Relaxed point defects in PbPtS (P213)

Each is one defect in a periodic cell, named by the atoms that it adds and removes. Nearby atoms may have rearranged, and its site needn't be the most stable one. Unless it was free, the lattice is the bulk crystal's, which may come from another functional.

One Pt vacancy (Pb24Pt23S24), relaxed in r2SCAN:
71
Lattice="-6.27 -6.27 6.27 -6.27 6.27 6.27 6.27 0 -25.0799" pbc="T T T"
Pt 3.013 -0.134 -21.805
S 2.383 0.788 -19.575
Pb 0.793 4.072 -19.566
Pt 0.144 0.152 -18.685
S -0.747 2.388 -18.056
Pb 2.328 2.317 -16.482
S 0.76 -0.767 -16.439
Pt -0.157 -3 -15.83
Pt -0.142 3.253 -15.784
Pt -3.244 -0.139 -15.552
Pt 2.996 -0.153 -15.535
Pb -0.775 -5.483 -14.899
S -2.387 -2.374 -14.913
Pb -0.795 0.797 -14.858
S -2.379 3.899 -14.924
Pb 0.797 -2.338 -13.357
S -3.875 0.766 -13.385
S 2.377 0.741 -13.294
Pt -3.003 -3.251 -12.684
Pt -3.002 2.989 -12.699
Pt 0.13 0.12 -12.394
S -0.765 -3.897 -11.782
Pb -2.369 -0.773 -11.752
S -0.768 2.364 -11.776
Pb -2.342 5.454 -11.737
S -5.527 -0.846 -10.153
S 0.748 -0.765 -10.156
Pb -3.978 2.289 -10.247
Pt -0.143 -3.001 -9.542
Pt -0.156 3.261 -9.537
Pt -3.296 -0.162 -9.263
S -2.404 3.867 -8.661
S -2.384 -2.385 -8.643
Pb -0.829 0.795 -8.587
Pb -5.47 -2.329 -7.064
S -3.894 0.748 -7.022
Pt -3.006 -3.281 -6.41
Pt -3.008 2.984 -6.41
Pt -6.145 0.135 -6.13
Pt 0.117 0.137 -6.115
S -0.763 2.382 -5.49
Pb -2.339 -0.817 -5.434
Pb -3.962 -3.957 -3.947
S -5.533 -0.771 -3.899
Pb -3.94 2.311 -3.932
Pt -3.273 -0.15 -2.956
S -2.391 -2.38 -2.383
S -2.382 3.892 -2.379
Pb -7.078 0.802 -2.325
Pb -0.756 0.801 -2.203
Pb -5.45 -2.339 -0.804
Pb -5.475 3.949 -0.801
S -3.879 0.758 -0.746
Pt -2.963 -3.264 -0.152
Pt -3.015 3.034 -0.138
Pt -6.115 0.132 0.141
Pb -8.587 -0.823 0.801
Pb -2.217 -0.757 0.804
S -7.04 2.364 0.751
Pb -3.937 -3.933 2.314
Pb -3.963 2.345 2.339
S -5.482 -0.758 2.383
S -5.52 5.524 2.389
Pt -6.413 -2.997 3.012
Pt -6.427 3.314 3.002
Pt -9.54 -0.144 3.265
Pb -7.075 0.829 3.932
Pb -5.491 -2.35 5.493
S -10.182 0.76 5.499
S -7.12 -3.873 7.024
Pb -8.589 -0.784 7.067
